Relaxed structures from a DFT study of a vacancy of Ga in GaN (P63mc)

They can include metastable forms and reference structures, such as a clean host or a free molecule. Learned potentials proposed many of the starting structures, and made any amorphous part.

A periodic cell (Ga149N150, charge +1), relaxed in HSE06:
299
Lattice="15.9242 0 0 -7.9621 13.7908 0 0 0 15.534" pbc="T T T"
Ga -0.003 1.831 0.008
Ga 3.187 1.83 0.009
Ga 6.372 1.837 0.002
Ga 9.554 1.838 0
Ga 12.736 1.837 0.001
Ga -1.601 4.599 0.008
Ga 1.592 4.597 0
Ga 4.786 4.598 0.009
Ga 7.965 4.598 0.002
Ga 11.143 4.598 0.001
Ga -3.191 7.358 0.003
Ga -0.006 7.362 0.009
Ga 3.19 7.362 0.009
Ga 6.375 7.358 0.003
Ga 9.554 7.356 0.001
Ga -4.779 10.113 0.001
Ga -1.595 10.115 0.002
Ga 1.592 10.117 0.002
Ga 4.779 10.116 0.002
Ga 7.962 10.113 0.001
Ga -6.37 12.865 0.003
Ga -3.185 12.868 0.002
Ga 0 12.872 0
Ga 3.184 12.872 0
Ga 6.369 12.868 0.001
N -0.001 1.838 1.956
N 3.185 1.837 1.957
N 6.37 1.838 1.952
N 9.554 1.839 1.952
N 12.738 1.838 1.952
N -1.594 4.597 1.956
N 1.592 4.597 1.952
N 4.778 4.597 1.957
N 7.962 4.597 1.953
N 11.146 4.597 1.952
N -3.188 7.356 1.952
N -0.001 7.356 1.957
N 3.185 7.356 1.957
N 6.371 7.356 1.953
N 9.554 7.355 1.952
N -4.778 10.113 1.952
N -1.594 10.114 1.952
N 1.592 10.114 1.952
N 4.778 10.114 1.953
N 7.962 10.113 1.952
N -6.37 12.869 1.953
N -3.185 12.87 1.952
N 0 12.871 1.952
N 3.184 12.871 1.952
N 6.369 12.87 1.952
Ga 1.592 0.915 2.586
Ga 4.781 0.917 2.588
Ga 7.963 0.918 2.588
Ga 11.145 0.919 2.588
Ga 14.327 0.917 2.587
Ga -0.002 3.677 2.587
Ga 3.186 3.677 2.587
Ga 6.373 3.675 2.588
Ga 9.554 3.677 2.588
Ga 12.735 3.675 2.587
Ga -1.597 6.438 2.586
Ga 1.592 6.437 2.587
Ga 4.781 6.438 2.586
Ga 7.963 6.436 2.589
Ga 11.145 6.436 2.588
Ga -3.187 9.195 2.588
Ga -0.001 9.199 2.588
Ga 3.185 9.198 2.588
Ga 6.37 9.195 2.589
Ga 9.554 9.194 2.588
Ga -4.777 11.95 2.588
Ga -1.592 11.952 2.588
Ga 1.592 11.953 2.588
Ga 4.776 11.952 2.588
Ga 7.961 11.95 2.588
N 1.592 0.915 4.536
N 4.779 0.917 4.54
N 7.962 0.919 4.541
N 11.146 0.919 4.541
N 14.328 0.917 4.539
N -0.002 3.677 4.544
N 3.185 3.677 4.544
N 6.372 3.676 4.54
N 9.554 3.677 4.541
N 12.735 3.676 4.539
N -1.597 6.438 4.536
N 1.592 6.436 4.544
N 4.78 6.437 4.537
N 7.962 6.435 4.541
N 11.145 6.435 4.541
N -3.186 9.194 4.541
N -0.001 9.197 4.539
N 3.184 9.197 4.54
N 6.369 9.194 4.541
N 9.554 9.194 4.541
N -4.778 11.951 4.541
N -1.593 11.952 4.541
N 1.592 11.952 4.541
N 4.776 11.952 4.541
N 7.961 11.951 4.541
Ga -0.002 1.83 5.163
Ga 3.185 1.83 5.163
Ga 6.371 1.837 5.175
Ga 9.554 1.838 5.175
Ga 12.737 1.838 5.175
Ga -1.601 4.6 5.163
Ga 1.592 4.597 5.159
Ga 4.784 4.6 5.164
Ga 7.963 4.597 5.175
Ga 11.144 4.597 5.174
Ga -3.189 7.357 5.174
Ga -0.008 7.36 5.163
Ga 3.191 7.36 5.164
Ga 6.372 7.357 5.175
Ga 9.554 7.356 5.175
Ga -4.779 10.113 5.175
Ga -1.595 10.115 5.175
Ga 1.592 10.115 5.175
Ga 4.778 10.115 5.175
Ga 7.962 10.113 5.175
Ga -6.37 12.867 5.174
Ga -3.185 12.869 5.175
Ga 0 12.871 5.175
Ga 3.184 12.871 5.175
Ga 6.368 12.869 5.174
N 0.001 1.831 7.117
N 3.182 1.831 7.118
N 6.368 1.839 7.131
N 9.554 1.838 7.129
N 12.74 1.839 7.13
N -1.599 4.602 7.117
N 1.591 4.596 7.14
N 4.781 4.602 7.119
N 7.962 4.597 7.129
N 11.145 4.598 7.129
N -3.188 7.356 7.13
N -0.008 7.357 7.118
N 3.191 7.356 7.118
N 6.37 7.356 7.13
N 9.554 7.355 7.129
N -4.779 10.113 7.129
N -1.594 10.113 7.129
N 1.592 10.111 7.131
N 4.777 10.113 7.129
N 7.962 10.112 7.129
N -6.37 12.869 7.13
N -3.186 12.87 7.129
N -0.001 12.871 7.129
N 3.184 12.871 7.129
N 6.369 12.87 7.129
Ga -0.007 3.674 7.708
Ga 3.188 3.674 7.71
Ga 1.591 6.441 7.71
Ga 1.592 0.914 7.756
Ga 4.778 0.916 7.76
Ga 7.962 0.919 7.763
Ga 11.145 0.919 7.763
Ga 14.33 0.916 7.759
Ga 6.372 3.677 7.76
Ga 9.554 3.676 7.761
Ga 12.735 3.678 7.759
Ga -1.598 6.438 7.756
Ga 4.781 6.438 7.757
Ga 7.963 6.436 7.763
Ga 11.144 6.436 7.762
Ga -3.187 9.195 7.762
Ga -0.003 9.197 7.76
Ga 3.186 9.196 7.76
Ga 6.37 9.195 7.763
Ga 9.554 9.194 7.763
Ga -4.777 11.949 7.762
Ga 7.961 11.949 7.762
Ga -1.592 11.952 7.761
Ga 1.592 11.953 7.763
Ga 4.776 11.952 7.761
N -0.211 3.556 9.638
N 3.394 3.554 9.642
N 1.59 6.679 9.642
N 1.592 0.908 9.718
N 4.783 0.909 9.717
N 7.962 0.919 9.718
N 11.146 0.919 9.718
N 14.326 0.91 9.717
N 6.379 3.677 9.717
N 9.554 3.675 9.716
N 12.728 3.677 9.717
N -1.602 6.442 9.717
N 4.786 6.441 9.718
N 7.964 6.436 9.718
N 11.144 6.436 9.718
N -3.187 9.196 9.718
N -0.007 9.205 9.717
N 3.189 9.203 9.717
N 6.37 9.196 9.718
N 9.554 9.194 9.717
N -4.777 11.949 9.718
N 7.96 11.949 9.718
N -1.591 11.953 9.716
N 1.592 11.952 9.718
N 4.774 11.953 9.716
Ga 0.005 1.781 10.379
Ga 3.181 1.779 10.379
Ga 6.373 1.836 10.355
Ga 9.554 1.837 10.354
Ga 12.735 1.836 10.355
Ga -1.64 4.631 10.379
Ga 4.824 4.63 10.38
Ga 7.973 4.6 10.355
Ga 11.135 4.6 10.355
Ga -3.201 7.364 10.356
Ga -0.054 7.382 10.379
Ga 3.237 7.379 10.38
Ga 6.384 7.364 10.357
Ga 9.554 7.358 10.354
Ga -4.781 10.112 10.354
Ga -1.602 10.122 10.355
Ga 1.591 10.118 10.355
Ga 4.785 10.121 10.355
Ga 7.964 10.112 10.354
Ga -6.37 12.853 10.356
Ga -3.182 12.859 10.355
Ga 0.001 12.872 10.354
Ga 3.183 12.872 10.354
Ga 6.366 12.86 10.355
N 0 1.828 12.314
N 3.185 1.828 12.315
N 6.369 1.839 12.308
N 9.554 1.839 12.307
N 12.74 1.839 12.307
N -1.602 4.602 12.315
N 4.786 4.602 12.316
N 7.965 4.599 12.307
N 11.144 4.599 12.307
N -3.186 7.355 12.309
N -0.01 7.361 12.315
N 3.194 7.361 12.316
N 6.37 7.355 12.309
N 9.554 7.356 12.307
N -4.779 10.113 12.307
N -1.596 10.115 12.307
N 1.592 10.113 12.308
N 4.78 10.115 12.307
N 7.962 10.113 12.307
N -6.37 12.871 12.309
N -3.185 12.868 12.307
N -0.001 12.871 12.307
N 3.185 12.871 12.306
N 6.369 12.868 12.307
N 1.594 4.598 12.563
Ga 7.964 0.918 12.944
Ga 11.144 0.918 12.944
Ga 14.321 0.908 12.95
Ga 9.554 3.676 12.946
Ga 7.965 6.437 12.947
Ga 11.143 6.437 12.947
Ga -3.188 9.196 12.947
Ga 6.372 9.196 12.947
Ga 9.554 9.194 12.945
Ga -4.777 11.948 12.947
Ga 7.961 11.948 12.947
Ga -1.592 11.953 12.946
Ga 1.592 11.955 12.944
Ga 4.776 11.953 12.946
Ga 1.592 0.909 12.962
Ga 4.788 0.908 12.951
Ga -0.051 3.648 12.958
Ga 3.237 3.647 12.96
Ga 6.385 3.674 12.951
Ga 12.724 3.674 12.95
Ga -1.601 6.441 12.962
Ga 4.786 6.441 12.963
Ga 1.592 6.496 12.96
Ga -0.005 9.209 12.951
Ga 3.189 9.209 12.951
N 1.592 0.918 14.906
N 4.778 0.918 14.899
N 7.962 0.919 14.896
N 11.146 0.919 14.896
N 14.33 0.918 14.898
N -0.007 3.674 14.906
N 3.192 3.673 14.908
N 6.371 3.677 14.899
N 9.554 3.677 14.897
N 12.737 3.677 14.899
N -1.594 6.436 14.906
N 1.592 6.445 14.908
N 4.778 6.436 14.906
N 7.962 6.436 14.897
N 11.146 6.436 14.897
N -3.186 9.194 14.897
N -0.001 9.196 14.899
N 3.185 9.196 14.899
N 6.369 9.194 14.897
N 9.554 9.194 14.897
N -4.777 11.951 14.897
N -1.592 11.952 14.897
N 1.592 11.953 14.896
N 4.776 11.952 14.897
N 7.961 11.951 14.897

A periodic cell (Ga149N150, net moment 3 μB), relaxed in HSE06:
299
Lattice="15.9242 0 0 -7.9621 13.7908 0 0 0 15.534" pbc="T T T"
Ga 6.374 1.841 0
Ga 9.549 1.841 0
Ga 3.195 1.861 0.013
Ga 12.728 1.861 0.013
Ga -1.618 4.595 0.013
Ga 1.617 4.595 0.013
Ga 4.785 4.601 0
Ga 7.962 4.598 -0.001
Ga 11.139 4.601 0
Ga -3.189 7.358 0
Ga 3.189 7.358 0
Ga 6.371 7.354 -0.001
Ga 9.553 7.354 -0.001
Ga -4.777 10.108 0
Ga 4.776 10.108 0
Ga 7.962 10.104 0
Ga -6.384 12.851 0.013
Ga 6.384 12.851 0.013
N 3.195 1.843 1.957
N 6.372 1.84 1.953
N 9.551 1.84 1.953
N 12.728 1.843 1.957
N -1.602 4.604 1.957
N 1.601 4.604 1.957
N 4.779 4.598 1.954
N 7.962 4.598 1.953
N 11.145 4.598 1.954
N -3.188 7.357 1.953
N 0 7.355 1.952
N 3.187 7.357 1.953
N 6.37 7.354 1.953
N 9.553 7.354 1.953
N -4.777 10.11 1.953
N -1.593 10.113 1.952
N 1.592 10.113 1.952
N 4.777 10.11 1.953
N 7.962 10.111 1.954
N -6.369 12.86 1.957
N -3.185 12.871 1.952
N 0 12.872 1.952
N 3.184 12.871 1.952
N 6.368 12.86 1.957
N 0 1.839 2.143
Ga 1.617 0.905 2.575
Ga 4.785 0.918 2.589
Ga 7.962 0.919 2.589
Ga 11.139 0.918 2.589
Ga 14.306 0.905 2.575
Ga 0 3.707 2.575
Ga 3.188 3.68 2.597
Ga 6.371 3.678 2.589
Ga 9.553 3.678 2.589
Ga 12.735 3.679 2.597
Ga -1.596 6.443 2.589
Ga 1.595 6.443 2.589
Ga 4.778 6.436 2.589
Ga 7.962 6.436 2.589
Ga 11.145 6.436 2.589
Ga -3.185 9.194 2.589
Ga 0 9.195 2.587
Ga 3.184 9.194 2.589
Ga 6.369 9.192 2.589
Ga 9.554 9.192 2.589
Ga -4.773 11.946 2.589
Ga 4.772 11.946 2.589
Ga 7.962 11.948 2.597
Ga -1.592 11.951 2.587
Ga 1.591 11.951 2.587
N 1.601 0.914 4.541
N 4.78 0.919 4.542
N 7.962 0.919 4.542
N 11.143 0.919 4.542
N 14.323 0.914 4.541
N 0 3.687 4.541
N 3.186 3.678 4.546
N 6.37 3.678 4.542
N 9.553 3.678 4.542
N 12.737 3.678 4.546
N -1.594 6.439 4.542
N 1.593 6.439 4.542
N 4.777 6.436 4.542
N 7.962 6.436 4.542
N 11.146 6.436 4.542
N -3.185 9.194 4.542
N 0 9.194 4.541
N 3.184 9.194 4.542
N 6.369 9.193 4.542
N 9.554 9.193 4.542
N -4.776 11.949 4.542
N 4.775 11.949 4.542
N 7.962 11.95 4.546
N -1.592 11.951 4.541
N 1.591 11.951 4.541
Ga 0 1.839 5.158
Ga 3.188 1.838 5.177
Ga 6.371 1.839 5.178
Ga 9.553 1.839 5.178
Ga 12.736 1.838 5.177
Ga -1.594 4.6 5.177
Ga 1.593 4.6 5.177
Ga 4.779 4.598 5.179
Ga 7.962 4.597 5.178
Ga 11.144 4.598 5.179
Ga -3.186 7.356 5.178
Ga 0 7.356 5.177
Ga 3.185 7.356 5.178
Ga 6.37 7.355 5.178
Ga 9.554 7.355 5.178
Ga -4.777 10.112 5.178
Ga -1.592 10.113 5.177
Ga 1.592 10.113 5.177
Ga 4.776 10.112 5.178
Ga 7.962 10.11 5.179
Ga -6.368 12.869 5.177
Ga -3.184 12.87 5.177
Ga 0 12.871 5.177
Ga 3.183 12.87 5.177
Ga 6.367 12.869 5.177
N 0 1.839 7.118
N 3.186 1.839 7.129
N 6.37 1.839 7.131
N 9.553 1.839 7.131
N 12.737 1.839 7.129
N -1.594 4.598 7.129
N 1.593 4.598 7.129
N 4.779 4.598 7.13
N 7.962 4.597 7.131
N 11.145 4.598 7.13
N -3.186 7.355 7.131
N 0 7.356 7.13
N 3.185 7.356 7.131
N 6.369 7.355 7.131
N 9.554 7.355 7.131
N -4.777 10.112 7.131
N -1.593 10.113 7.131
N 1.592 10.113 7.131
N 4.777 10.112 7.131
N 7.962 10.111 7.13
N -6.369 12.87 7.129
N -3.184 12.871 7.13
N 0 12.871 7.131
N 3.184 12.871 7.13
N 6.369 12.87 7.129
Ga 1.591 0.92 7.758
Ga 4.778 0.919 7.765
Ga 7.962 0.919 7.767
Ga 11.145 0.919 7.765
Ga 14.332 0.92 7.758
Ga 0 3.676 7.758
Ga 3.186 3.678 7.762
Ga 6.37 3.677 7.767
Ga 9.554 3.677 7.767
Ga 12.738 3.678 7.762
Ga -1.593 6.437 7.765
Ga 1.592 6.437 7.765
Ga 4.777 6.436 7.767
Ga 7.962 6.436 7.767
Ga 11.146 6.436 7.767
Ga -3.185 9.194 7.767
Ga 0 9.194 7.767
Ga 3.184 9.194 7.767
Ga 6.369 9.193 7.767
Ga 9.554 9.193 7.767
Ga -4.776 11.951 7.765
Ga -1.593 11.952 7.767
Ga 1.592 11.952 7.767
Ga 4.776 11.951 7.765
Ga 7.962 11.95 7.762
N 1.593 0.919 9.712
N 4.778 0.918 9.717
N 7.962 0.919 9.72
N 11.145 0.918 9.717
N 14.331 0.919 9.712
N 0 3.678 9.712
N 3.186 3.678 9.714
N 6.37 3.677 9.72
N 9.554 3.677 9.72
N 12.737 3.678 9.714
N -1.593 6.437 9.717
N 1.592 6.437 9.717
N 4.777 6.436 9.72
N 7.962 6.436 9.72
N 11.147 6.436 9.72
N -3.185 9.194 9.72
N 0 9.194 9.72
N 3.184 9.194 9.72
N 6.369 9.194 9.72
N 9.554 9.194 9.72
N 7.962 11.95 9.714
N -4.776 11.951 9.717
N -1.593 11.952 9.72
N 1.592 11.952 9.72
N 4.776 11.951 9.717
Ga 0 1.839 10.341
Ga 3.186 1.84 10.348
Ga 12.738 1.84 10.348
Ga -1.595 4.597 10.348
Ga 1.594 4.597 10.348
Ga -6.371 12.87 10.348
Ga 6.37 12.87 10.348
Ga 6.369 1.838 10.355
Ga 9.554 1.838 10.355
Ga 4.777 4.597 10.354
Ga 7.962 4.597 10.355
Ga 11.146 4.597 10.354
Ga -3.185 7.355 10.355
Ga 0 7.354 10.356
Ga 3.184 7.355 10.355
Ga 6.369 7.355 10.355
Ga 9.554 7.355 10.355
Ga -4.778 10.113 10.355
Ga -1.593 10.113 10.356
Ga 1.592 10.113 10.356
Ga 4.777 10.113 10.355
Ga 7.962 10.113 10.354
Ga -3.186 12.872 10.356
Ga 0 12.871 10.356
Ga 3.185 12.872 10.356
N 0 1.839 12.299
N 3.185 1.843 12.298
N 6.369 1.839 12.308
N 9.555 1.839 12.308
N 12.739 1.843 12.298
N -1.596 4.595 12.298
N 1.596 4.595 12.298
N 4.778 4.598 12.307
N 7.962 4.597 12.308
N 11.145 4.598 12.307
N -3.185 7.354 12.308
N 0 7.353 12.31
N 3.184 7.354 12.308
N 6.369 7.355 12.308
N 9.554 7.355 12.308
N -4.778 10.114 12.308
N -1.593 10.113 12.309
N 1.592 10.113 12.309
N 4.777 10.114 12.308
N 7.962 10.112 12.307
N -6.373 12.869 12.298
N -3.187 12.872 12.31
N 0 12.871 12.309
N 3.187 12.872 12.31
N 6.373 12.869 12.298
Ga 1.583 0.924 12.927
Ga 4.772 0.922 12.944
Ga 7.962 0.919 12.943
Ga 11.151 0.922 12.944
Ga 14.34 0.924 12.927
Ga 0 3.667 12.927
Ga 3.185 3.678 12.939
Ga 6.37 3.677 12.943
Ga 9.554 3.677 12.943
Ga 12.739 3.678 12.939
Ga -1.593 6.43 12.944
Ga 1.592 6.43 12.944
Ga 4.777 6.436 12.943
Ga 7.962 6.436 12.943
Ga 11.146 6.436 12.943
Ga -3.185 9.194 12.943
Ga 0 9.192 12.944
Ga 3.185 9.194 12.943
Ga 6.369 9.193 12.943
Ga 9.554 9.193 12.943
Ga -4.782 11.954 12.944
Ga -1.594 11.953 12.944
Ga 1.593 11.953 12.944
Ga 4.781 11.954 12.944
Ga 7.962 11.952 12.939
N 1.749 0.829 14.839
N 14.174 0.829 14.839
N 0 3.859 14.839
N 4.785 0.923 14.899
N 7.962 0.918 14.896
N 11.139 0.923 14.899
N 3.195 3.684 14.895
N 6.372 3.679 14.897
N 9.551 3.679 14.897
N 12.728 3.684 14.895
N -1.6 6.441 14.899
N 1.599 6.441 14.899
N 4.779 6.437 14.897
N 7.962 6.436 14.897
N 11.144 6.437 14.897
N -3.184 9.194 14.896
N 0 9.193 14.898
N 3.184 9.194 14.896
N 6.369 9.191 14.897
N 9.554 9.191 14.897
N -4.777 11.943 14.899
N 4.776 11.943 14.899
N 7.962 11.939 14.895
N -1.594 11.952 14.898
N 1.593 11.952 14.898
Ga 0 7.351 15.531
Ga -1.592 10.113 15.532
Ga 1.592 10.113 15.532
Ga -3.189 12.873 15.531
Ga 0 12.871 15.532
Ga 3.188 12.873 15.531

A periodic cell (Ga149N150, charge -1, net moment 2 μB), relaxed in HSE06:
299
Lattice="15.9242 0 0 -7.9621 13.7908 0 0 0 15.534" pbc="T T T"
Ga -0.001 1.837 0.002
Ga 3.186 1.835 0.001
Ga 6.37 1.836 -0.001
Ga 9.552 1.836 -0.001
Ga 12.736 1.835 0.001
Ga -1.598 4.598 0.002
Ga 1.596 4.598 0.002
Ga 4.777 4.596 0
Ga 7.961 4.596 0
Ga 11.145 4.596 0
Ga 6.369 7.355 -0.001
Ga 9.553 7.355 -0.001
Ga 7.961 10.112 -0.001
Ga -6.37 12.869 0
Ga 6.368 12.869 0
N -0.001 7.353 1.931
N -1.597 10.115 1.947
N 1.595 10.115 1.947
N -0.001 12.872 1.947
N -0.001 1.833 1.955
N 3.185 1.836 1.955
N 6.369 1.838 1.953
N 9.553 1.838 1.953
N 12.738 1.836 1.955
N -1.595 4.59 1.958
N 1.593 4.59 1.958
N 4.778 4.595 1.954
N 7.961 4.596 1.954
N 11.144 4.595 1.954
N -3.192 7.356 1.954
N 3.19 7.355 1.954
N 6.371 7.355 1.953
N 9.552 7.355 1.953
N -4.782 10.114 1.95
N 4.78 10.114 1.95
N 7.961 10.113 1.953
N -6.371 12.87 1.954
N -3.187 12.871 1.951
N 3.185 12.871 1.951
N 6.369 12.87 1.954
Ga 1.592 0.918 2.59
Ga 4.777 0.917 2.589
Ga 7.961 0.916 2.588
Ga 11.145 0.917 2.589
Ga 14.33 0.918 2.59
Ga -0.001 3.674 2.585
Ga 3.185 3.676 2.588
Ga 6.369 3.676 2.59
Ga 9.553 3.676 2.59
Ga 12.737 3.676 2.588
Ga -1.589 6.438 2.572
Ga 1.587 6.438 2.572
Ga 4.777 6.435 2.587
Ga 7.961 6.435 2.59
Ga 11.145 6.435 2.587
Ga -3.186 9.196 2.58
Ga -0.001 9.189 2.567
Ga 3.184 9.196 2.58
Ga 6.368 9.194 2.588
Ga 9.554 9.194 2.588
Ga -4.777 11.951 2.587
Ga -1.592 11.95 2.583
Ga 1.59 11.95 2.583
Ga 4.775 11.951 2.587
Ga 7.961 11.951 2.589
N 1.592 0.919 4.543
N 4.777 0.919 4.542
N 7.961 0.919 4.542
N 11.146 0.919 4.542
N 14.331 0.919 4.543
N -0.001 3.673 4.537
N 3.187 3.676 4.541
N 6.369 3.677 4.544
N 9.553 3.677 4.544
N 12.735 3.676 4.541
N -1.594 6.436 4.531
N 1.593 6.436 4.531
N 4.78 6.434 4.539
N 7.961 6.435 4.543
N 11.142 6.434 4.539
N -3.19 9.196 4.53
N -0.001 9.196 4.522
N 3.188 9.196 4.53
N 6.37 9.194 4.541
N 9.553 9.194 4.541
N -4.778 11.953 4.54
N -1.593 11.955 4.534
N 1.591 11.955 4.534
N 4.776 11.953 4.54
N 7.961 11.952 4.543
Ga -0.001 1.838 5.179
Ga 3.185 1.838 5.179
Ga 6.37 1.837 5.179
Ga 9.553 1.837 5.179
Ga 12.737 1.838 5.179
Ga -1.593 4.597 5.164
Ga 1.591 4.596 5.164
Ga 4.776 4.598 5.18
Ga 7.961 4.597 5.18
Ga 11.146 4.598 5.18
Ga -3.188 7.359 5.162
Ga -0.001 7.363 5.16
Ga 3.186 7.359 5.162
Ga 6.369 7.356 5.179
Ga 9.554 7.356 5.179
Ga -4.776 10.113 5.177
Ga -1.593 10.113 5.169
Ga 1.591 10.113 5.169
Ga 4.774 10.113 5.177
Ga 7.961 10.113 5.179
Ga -6.369 12.871 5.179
Ga -3.182 12.869 5.179
Ga -0.001 12.867 5.18
Ga 3.181 12.869 5.179
Ga 6.368 12.871 5.179
N -0.001 1.839 7.132
N 3.184 1.84 7.132
N 6.369 1.839 7.132
N 9.553 1.839 7.132
N 12.739 1.84 7.132
N -1.591 4.594 7.115
N 1.589 4.594 7.115
N 4.775 4.599 7.133
N 7.961 4.597 7.133
N 11.148 4.599 7.133
N -3.19 7.361 7.111
N -0.001 7.363 7.114
N 3.188 7.361 7.111
N 6.369 7.356 7.131
N 9.554 7.356 7.131
N -4.781 10.115 7.129
N -1.603 10.115 7.105
N 1.602 10.115 7.105
N 4.78 10.115 7.129
N 7.961 10.114 7.131
N -6.371 12.872 7.131
N -3.186 12.873 7.129
N -0.001 12.868 7.13
N 3.184 12.873 7.129
N 6.369 12.872 7.131
Ga -1.582 6.45 7.719
Ga 1.58 6.45 7.719
Ga 1.592 0.92 7.767
Ga 4.777 0.917 7.768
Ga 7.961 0.913 7.769
Ga 11.145 0.917 7.768
Ga 14.33 0.92 7.767
Ga -0.001 3.682 7.761
Ga 3.179 3.681 7.767
Ga 6.367 3.678 7.769
Ga 9.555 3.678 7.769
Ga 12.743 3.681 7.767
Ga 4.77 6.441 7.768
Ga 7.961 6.437 7.767
Ga 11.152 6.441 7.768
Ga -3.179 9.199 7.763
Ga -0.001 9.208 7.805
Ga 3.177 9.199 7.763
Ga 6.367 9.196 7.768
Ga 9.555 9.196 7.768
Ga -1.592 11.94 7.776
Ga 1.59 11.94 7.776
Ga -4.776 11.953 7.767
Ga 4.774 11.953 7.767
Ga 7.961 11.953 7.767
N -1.806 6.31 9.631
N 1.804 6.31 9.631
N 1.592 0.918 9.721
N 4.774 0.925 9.72
N 7.961 0.922 9.72
N 11.148 0.925 9.72
N 14.331 0.918 9.721
N -0.001 3.668 9.718
N 3.186 3.67 9.721
N 6.368 3.679 9.722
N 9.555 3.679 9.722
N 12.737 3.67 9.721
N 4.785 6.44 9.721
N 7.961 6.436 9.72
N 11.138 6.44 9.721
N -3.192 9.204 9.713
N 3.19 9.204 9.713
N 6.37 9.197 9.721
N 9.553 9.197 9.721
N -0.001 9.313 9.66
N -4.783 11.957 9.719
N -1.611 11.97 9.721
N 1.609 11.97 9.721
N 4.781 11.957 9.719
N 7.961 11.953 9.72
Ga -1.552 10.084 10.344
Ga 1.55 10.084 10.344
Ga -0.001 12.857 10.345
Ga -0.001 1.829 10.36
Ga 3.186 1.834 10.36
Ga 6.37 1.837 10.355
Ga 9.553 1.837 10.355
Ga 12.736 1.834 10.36
Ga -1.581 4.561 10.39
Ga 1.579 4.561 10.39
Ga 4.774 4.601 10.357
Ga 7.961 4.597 10.356
Ga 11.149 4.601 10.357
Ga -3.204 7.395 10.381
Ga 3.202 7.395 10.381
Ga 6.373 7.359 10.358
Ga 9.55 7.359 10.358
Ga -4.773 10.119 10.356
Ga 4.771 10.119 10.356
Ga 7.961 10.115 10.357
Ga -6.37 12.87 10.357
Ga -3.184 12.872 10.357
Ga 3.182 12.872 10.357
Ga 6.368 12.87 10.357
N -0.001 1.835 12.313
N 3.185 1.835 12.312
N 6.369 1.839 12.309
N 9.553 1.839 12.309
N 12.737 1.835 12.312
N -1.597 4.581 12.322
N 1.595 4.581 12.322
N 4.777 4.596 12.311
N 7.961 4.597 12.31
N 11.145 4.596 12.311
N -3.192 7.355 12.317
N 3.19 7.355 12.317
N 6.371 7.354 12.311
N 9.552 7.354 12.311
N -4.779 10.113 12.31
N -1.597 10.114 12.305
N 1.595 10.114 12.305
N 4.777 10.113 12.31
N 7.961 10.113 12.31
N -6.371 12.87 12.311
N -3.188 12.872 12.311
N -0.001 12.871 12.304
N 3.186 12.872 12.311
N 6.37 12.87 12.311
N -0.001 7.328 12.431
Ga 1.593 0.918 12.947
Ga 4.778 0.915 12.945
Ga 7.961 0.913 12.94
Ga 11.144 0.915 12.945
Ga 14.33 0.918 12.947
Ga 6.369 3.676 12.944
Ga 9.554 3.676 12.944
Ga 4.773 6.436 12.947
Ga 7.961 6.436 12.946
Ga 11.15 6.436 12.947
Ga -1.56 6.45 12.928
Ga 1.558 6.45 12.928
Ga -0.001 9.139 12.891
Ga -3.173 9.196 12.943
Ga 3.172 9.196 12.943
Ga 6.366 9.194 12.944
Ga 9.556 9.194 12.944
Ga -1.59 11.939 12.934
Ga 1.588 11.939 12.934
Ga -4.775 11.95 12.944
Ga 4.774 11.95 12.944
Ga 7.961 11.951 12.945
Ga -0.001 3.678 12.959
Ga 3.186 3.676 12.951
Ga 12.737 3.676 12.951
N 1.592 0.917 14.9
N 4.777 0.918 14.899
N 7.961 0.919 14.896
N 11.145 0.918 14.899
N 14.331 0.917 14.9
N -0.001 3.673 14.909
N 3.189 3.67 14.903
N 6.37 3.676 14.899
N 9.552 3.676 14.899
N 12.734 3.67 14.903
N -1.615 6.42 14.914
N 1.613 6.42 14.914
N 4.783 6.433 14.9
N 7.961 6.434 14.899
N 11.139 6.433 14.9
N -3.188 9.193 14.899
N -0.001 9.207 14.897
N 3.187 9.193 14.899
N 6.37 9.193 14.898
N 9.552 9.193 14.898
N -4.779 11.952 14.898
N -1.595 11.955 14.893
N 1.593 11.955 14.893
N 4.778 11.952 14.898
N 7.961 11.951 14.899
Ga -3.185 7.351 15.532
Ga -0.001 7.353 15.481
Ga 3.184 7.351 15.532
Ga -4.776 10.111 15.53
Ga -1.585 10.11 15.521
Ga 1.583 10.11 15.521
Ga 4.774 10.111 15.53
Ga -3.183 12.868 15.53
Ga -0.001 12.867 15.525
Ga 3.181 12.868 15.53
